Relaxed structures: InAs/In0.6875Al0.3125As0.1875Sb0.8125 on GaSb(001)

Each layer is strained to the substrate's lattice, and an alloy is one quasirandom cell.

A superlattice of the two layers (Al6As28In42Sb20), relaxed in r2SCAN:
96
Lattice="8.6394 0 0 0 8.6394 0 0 0 37.8239" pbc="T T T"
In 0.03 4.344 0.792
In 4.285 4.328 0.816
In 4.32 8.631 0.787
In 8.635 8.615 0.806
As 2.151 4.329 2.346
As 6.484 4.327 2.283
As 2.162 8.628 2.311
As 6.473 8.631 2.309
In 2.156 2.151 3.826
In 6.482 2.167 3.806
In 2.16 6.488 3.846
In 6.478 6.472 3.822
As 4.324 2.161 5.323
As 8.634 2.16 5.33
As 4.325 6.478 5.34
As 8.632 6.479 5.339
In 4.323 0.004 6.837
In 8.635 0.002 6.842
In 4.32 4.315 6.842
In 8.638 4.317 6.845
As 2.161 0.002 8.344
As 6.477 0.002 8.347
As 2.162 4.318 8.351
As 6.476 4.318 8.353
In 2.163 2.158 9.86
In 6.476 2.156 9.857
In 2.165 6.482 9.857
In 6.474 6.484 9.855
As 4.322 2.149 11.373
As 8.637 2.158 11.359
As 4.322 6.491 11.374
As 8.637 6.482 11.354
In 0.002 -0.001 12.865
In 4.319 0.002 12.905
In 4.333 4.319 12.864
In 8.626 4.321 12.859
As 2.158 4.319 14.34
As 2.141 0.003 14.399
As 6.5 0.002 14.397
As 6.481 4.321 14.39
In 2.143 2.19 15.877
In 6.499 2.162 15.908
In 2.146 6.452 15.869
In 6.497 6.481 15.904
As 0.015 2.247 17.443
As 4.307 2.158 17.376
As 0.018 6.397 17.429
As 4.305 6.483 17.364
Al 0.002 4.329 18.787
In 4.338 4.324 18.875
In 0.08 8.635 18.878
In 4.228 8.636 18.882
Sb 2.046 4.336 20.443
Sb 6.613 4.345 20.484
As 2.15 8.635 20.485
Sb 6.479 8.617 20.491
In 2.125 2.082 22.069
In 2.106 6.57 22.108
In 6.532 2.145 22.174
In 6.548 6.5 22.256
Sb 4.301 2.141 23.782
Sb 4.28 6.519 23.831
Sb 0.038 2.031 23.908
Sb 0.061 6.614 24.014
In 4.329 4.312 25.477
In 8.634 4.277 25.515
In 4.254 0.032 25.588
Al 0.107 0.06 25.652
As 2.091 0.129 27.122
Sb 6.566 0.028 27.186
Sb 2.18 4.204 27.189
Sb 6.461 4.292 27.263
In 2.113 6.586 28.606
Al 2.227 2.043 28.697
Al 6.511 6.506 28.712
Al 6.386 2.125 28.807
As 4.273 2.072 30.115
Sb 0.024 2.182 30.229
Sb 4.365 6.534 30.212
Sb 8.582 6.438 30.339
In 4.301 4.189 31.702
Al 0.008 4.276 31.842
In 4.252 0.103 31.891
In 0.063 0.028 31.998
Sb 2.109 4.294 33.417
Sb 6.523 4.266 33.401
As 2.189 0.024 33.526
Sb 6.444 0.041 33.59
In 2.151 2.095 35.13
In 2.179 6.544 35.078
In 6.462 6.419 35.174
In 6.492 2.214 35.273
Sb 0.028 6.488 36.847
Sb 0.044 2.15 36.93
Sb 4.279 2.173 36.909
Sb 4.291 6.466 36.879
